Relaxed structures: Fm-3m Na2O(110) on F-43m LiZnP(110)

1 cell of Na2O(110) on 1 of LiZnP(110), with [1-10] along [1-10]; the film is strained by +4.2% and +4.2% in the plane and −2.3% along its normal. The learned potential PET-MAD placed the film on the substrate, for up to three pairs of terminations. DFT then relaxed up to 6 Å on each side of the interface, with the rest of the substrate held and the rest of the film rigid, and the same atoms of each slab alone.

The interface (11 Li, 20 Na, 10 O, 11 P and 11 Zn atoms), relaxed in r2SCAN+rVV10:
63
Lattice="4.023 0 0 0 5.6894 0 0 0 53.76" pbc="T T F"
Li 0.002 5.625 7.153
P 2.013 1.413 7.344
Zn 0 2.505 7.786
Zn 2.013 0.046 9.34
P 0.001 4.304 9.339
Li 2.012 2.892 9.442
P 2.012 1.417 11.396
Zn 0 2.832 11.389
Li 0.002 5.682 11.38
Zn 2.011 0 13.385
Li 2.011 2.845 13.385
P 0 4.267 13.385
Li 0 0 15.396
P 2.011 1.422 15.396
Zn 0 2.845 15.396
Zn 2.011 0 17.408
Li 2.011 2.845 17.408
P 0 4.267 17.408
Li 0 0 19.419
P 2.011 1.422 19.419
Zn 0 2.845 19.419
Zn 2.011 0 21.431
Li 2.011 2.845 21.431
P 0 4.267 21.431
P 2.011 1.419 23.431
Zn 4.023 2.839 23.437
Li 4.022 5.679 23.446
Li 2.01 2.878 25.385
Zn 2.01 0.001 25.47
P 4.022 4.303 25.489
Zn 4.022 2.509 27.046
P 2.01 1.403 27.431
Li 4.021 5.341 28.049
Na 2.012 3.25 29.594
O 4.02 4.67 29.77
Na 2.007 0.242 29.928
Na 4.016 0.489 31.646
O 2.007 1.844 31.616
Na 4.02 3.266 31.573
Na 2 0.415 33.509
Na 2.01 3.28 33.472
O 4.016 4.709 33.489
Na 4.015 0.446 35.368
O 2.002 1.863 35.368
Na 4.015 3.281 35.368
Na 2.004 0.436 37.255
Na 2.003 3.291 37.255
O 4.014 4.708 37.255
Na 4.015 0.446 39.142
O 2.002 1.863 39.142
Na 4.015 3.281 39.141
Na 2.004 0.436 41.028
Na 2.003 3.291 41.029
O 4.014 4.708 41.028
Na 4.014 0.453 42.906
O 2.005 1.864 42.883
Na 4.015 3.275 42.905
Na 2.003 0.426 44.771
Na 2.003 3.301 44.772
O 4.013 4.709 44.868
O 2.005 1.863 46.537
Na 4.019 0.577 46.687
Na 4.016 3.148 46.688

The strained slab of Fm-3m Na2O(110) alone (20 Na and 10 O atoms), relaxed in r2SCAN+rVV10:
30
Lattice="4.023 0 0 0 5.6894 0 0 0 30.24" pbc="T T F"
Na 2 0.3 6.63
Na 2.003 3.418 6.63
O 4.012 4.705 6.781
Na 4.011 0.454 8.546
O 1.998 1.861 8.45
Na 4.012 3.269 8.547
Na 1.999 0.426 10.413
Na 1.999 3.293 10.412
O 4.012 4.705 10.435
Na 4.011 0.443 12.29
O 1.999 1.86 12.29
Na 4.011 3.278 12.289
Na 2 0.433 14.176
Na 2 3.288 14.177
O 4.01 4.705 14.176
Na 4.011 0.443 16.064
O 1.999 1.86 16.063
Na 4.011 3.278 16.063
Na 2 0.433 17.95
Na 2 3.288 17.95
O 4.01 4.705 17.95
Na 4.011 0.45 19.827
O 2.001 1.86 19.805
Na 4.012 3.271 19.827
Na 2 0.423 21.692
Na 2 3.297 21.694
O 4.01 4.705 21.789
O 2.001 1.86 23.459
Na 4.015 0.573 23.609
Na 4.012 3.145 23.61
